Relaxed surfaces of NbGaO4 (C2/m)

Miller indices refer to the conventional cell with roughly a = 12.6 Å, b = 3.8 Å, c = 6.6 Å, beta = 107.8°. A slab's termination, or an adsorbate's site, needn't be the most stable one. Unless it was free, the lattice is the bulk crystal's, which may come from another functional.

A (001) slab (4 Ga, 4 Nb and 16 O atoms), relaxed in r2SCAN+rVV10:
24
Lattice="3.7875 0 0 -1.8937 6.2302 0 0 0 25.6667" pbc="T T F"
O 0 0.09 7.347
O 0 3.923 7.461
O 1.894 2.318 7.618
Ga 1.894 4.458 7.73
Nb 0 1.832 7.981
O 1.894 4.537 9.604
O 0 1.698 9.767
Nb 1.894 4.389 11.388
O 0 3.9 11.578
Ga 0 1.821 11.663
O 1.894 2.271 11.912
O 1.894 6.171 11.985
O 1.894 4.257 13.682
O 0 1.927 13.755
Ga 1.894 2.377 14.004
O 1.894 0.298 14.088
Nb 1.894 6.039 14.279
O 1.894 2.5 15.9
O 1.894 5.892 16.063
Nb 1.894 2.366 17.686
Ga 1.894 5.97 17.937
O 0 1.88 18.048
O 1.894 0.275 18.206
O 1.894 4.108 18.32

A (40-1) slab (8 Ga, 8 Nb and 32 O atoms), relaxed in r2SCAN+rVV10:
48
Lattice="3.7875 0 0 1.8937 12.7625 0 0 0 26.1556" pbc="T T F"
O 1.894 4.453 7.331
O 3.787 2.373 7.379
Nb 3.787 4.512 7.883
O 1.894 8.667 8.121
O 3.787 6.337 8.189
O 1.894 12.332 8.304
Ga 3.787 8.155 8.585
Ga 1.894 10.5 8.616
Nb 3.787 1.34 8.847
O 3.787 10.245 8.914
O 1.894 1.427 9.437
O 3.787 3.763 9.549
O 3.787 8.125 10.498
O 1.894 10.279 10.601
O 3.787 1.573 11.086
Nb 3.787 10.362 11.104
Ga 3.787 3.6 11.432
Ga 1.894 1.252 11.486
O 3.787 12.119 11.455
O 3.787 5.48 11.699
O 1.894 3.292 11.83
Nb 3.787 7.211 12.149
O 1.894 7.336 12.653
O 3.787 9.449 12.725
O 1.894 1.199 13.431
O 3.787 3.312 13.502
Nb 1.894 3.437 14.007
O 3.787 7.356 14.325
O 1.894 5.168 14.457
Ga 1.894 7.048 14.723
Ga 3.787 9.396 14.67
O 3.787 11.291 14.7
Nb 1.894 0.285 15.052
O 1.894 9.075 15.069
O 3.787 0.368 15.554
O 1.894 2.522 15.657
O 1.894 6.885 16.607
O 3.787 9.221 16.719
O 1.894 0.403 17.242
Nb 1.894 9.307 17.308
Ga 3.787 0.148 17.54
Ga 1.894 2.493 17.57
O 1.894 11.078 17.852
O 3.787 1.981 18.035
O 1.894 4.311 17.967
Nb 1.894 6.135 18.273
O 3.787 6.194 18.824
O 1.894 8.274 18.777

A (010) slab (12 Ga, 12 Nb and 48 O atoms), relaxed in r2SCAN+rVV10:
72
Lattice="6.6088 0 0 -2.7775 11.8567 0 0 0 24.2487" pbc="T T F"
O 4.317 0.683 7.053
O 0.464 1.593 7.148
O 3.368 10.263 7.148
O -0.486 11.173 7.053
O -0.695 4.046 7.337
O 4.527 7.81 7.337
Ga 5.299 2.26 7.486
O 3.27 2.866 7.532
O 0.562 8.991 7.532
Ga -1.467 9.597 7.486
Nb 2.206 1.233 7.559
Nb 1.625 10.624 7.559
Nb -0.321 4.625 9.051
Nb 4.153 7.231 9.051
O 1.44 4.188 9.22
O 4.13 5.297 9.152
O -0.299 6.56 9.152
O 2.391 7.668 9.22
O 5.19 2.715 9.323
Ga 3.226 3.689 9.284
Ga 0.606 8.168 9.284
O -1.359 9.141 9.323
O 2.265 1.144 9.363
O 1.566 10.713 9.363
O 3.293 2.997 11.099
O -0.619 4.247 11.056
O 4.451 7.61 11.056
O 0.539 8.86 11.099
Ga 5.285 2.34 11.2
Ga -1.454 9.516 11.2
O 0.402 1.605 11.341
O 3.429 10.252 11.341
O 4.391 0.679 11.426
Nb 2.143 1.186 11.386
Nb 1.688 10.67 11.386
O -0.56 11.178 11.426
O 4.133 5.249 12.823
O -0.302 6.607 12.823
O 1.514 4.323 12.908
Nb -0.228 4.742 12.863
Nb 4.059 7.115 12.863
O 2.318 7.533 12.908
Ga 3.239 3.588 13.049
Ga 0.592 8.269 13.049
O 5.232 2.931 13.15
O -1.401 8.926 13.15
O 2.535 1.681 13.193
O 1.296 10.175 13.193
O 3.334 3.213 14.926
O -0.349 4.784 14.886
O 4.181 7.072 14.886
O 0.497 8.644 14.926
O 0.476 1.74 15.029
Ga 5.299 2.24 14.965
Ga -1.468 9.617 14.965
O 3.356 10.117 15.029
O 4.394 0.632 15.097
O -0.563 11.225 15.097
Nb 2.237 1.303 15.198
Nb 1.594 10.554 15.198
O 5.255 3.062 16.717
Nb -0.29 4.695 16.69
Nb 4.121 7.161 16.69
O -1.424 8.794 16.717
Ga 3.226 3.668 16.763
Ga 0.605 8.188 16.763
O 2.611 1.882 16.911
O 1.22 9.975 16.911
O 1.452 4.335 17.101
O 2.379 7.522 17.101
O 4.207 5.245 17.196
O -0.376 6.612 17.196
